Relaxed structures from a DFT study of the reaction HCl* → Cl* + H* on Al/Sc-terminated Al3Sc(111) precovered with 8.6 Cl per nm²

They can include metastable forms and reference structures, such as a clean host or a free molecule. Learned potentials proposed many of the starting structures, and made any amorphous part.

A slab (Al48Cl10Sc16), relaxed in rev-vdW-DF2 with the first 32 atoms held:
74
Lattice="11.5808 0 0 -5.7904 10.0292 0 0 0 25" pbc="T T F"
Sc 0 0 6
Al 2.895 0 6
Sc 5.79 0 6
Al 8.686 0 6
Al -1.448 2.507 6
Al 1.448 2.507 6
Al 4.343 2.507 6
Al 7.238 2.507 6
Sc -2.895 5.015 6
Al 0 5.015 6
Sc 2.895 5.015 6
Al 5.79 5.015 6
Al -4.343 7.522 6
Al -1.448 7.522 6
Al 1.448 7.522 6
Al 4.343 7.522 6
Al 1.448 0.836 8.364
Al 4.343 0.836 8.364
Al 7.238 0.836 8.364
Al 10.133 0.836 8.364
Sc 0 3.343 8.364
Al 2.895 3.343 8.364
Sc 5.79 3.343 8.364
Al 8.686 3.343 8.364
Al -1.448 5.85 8.364
Al 1.448 5.85 8.364
Al 4.343 5.85 8.364
Al 7.238 5.85 8.364
Sc -2.895 8.358 8.364
Al 0 8.358 8.364
Sc 2.895 8.358 8.364
Al 5.79 8.358 8.364
Al 0.022 1.624 10.746
Al 5.817 1.657 10.657
Sc 8.688 1.66 10.742
Al -1.504 4.176 10.718
Al 1.485 4.211 10.742
Sc -0.008 6.676 10.721
Al -4.397 9.206 10.744
Al -1.453 9.204 10.705
Al 1.416 9.19 10.663
Sc 2.923 1.676 10.781
Al 4.32 4.181 10.761
Al 7.245 4.181 10.78
Al -2.874 6.655 10.756
Al 2.892 6.676 10.778
Sc 5.793 6.699 10.769
Al 4.325 9.222 10.78
Sc 5.761 0.016 13.033
Al 7.139 2.425 12.993
Al 1.38 2.507 13.012
Al -1.411 2.582 12.985
Al 0.029 4.937 12.976
Al 5.829 4.982 13.013
Al -1.424 7.519 13.046
Al 4.247 7.538 13.014
Al -4.285 7.613 13.011
Al 1.415 7.672 12.992
Al -2.853 9.972 13.003
Al 4.456 2.573 13.078
Al 2.793 10.009 13.155
Sc 11.532 0.012 13.304
Sc -2.886 5.024 13.273
Sc 2.899 5.03 13.272
Cl 4.209 0.046 15.018
Cl 9.454 3.272 15.038
Cl 0.987 5.263 15.017
Cl 1.014 1.624 15.07
Cl 3.765 3.365 15.088
Cl 6.77 5.03 15.056
Cl -1.902 6.657 15.084
Cl 3.885 6.671 15.063
Cl 6.727 8.38 15.069
Cl 9.632 0.04 15.157
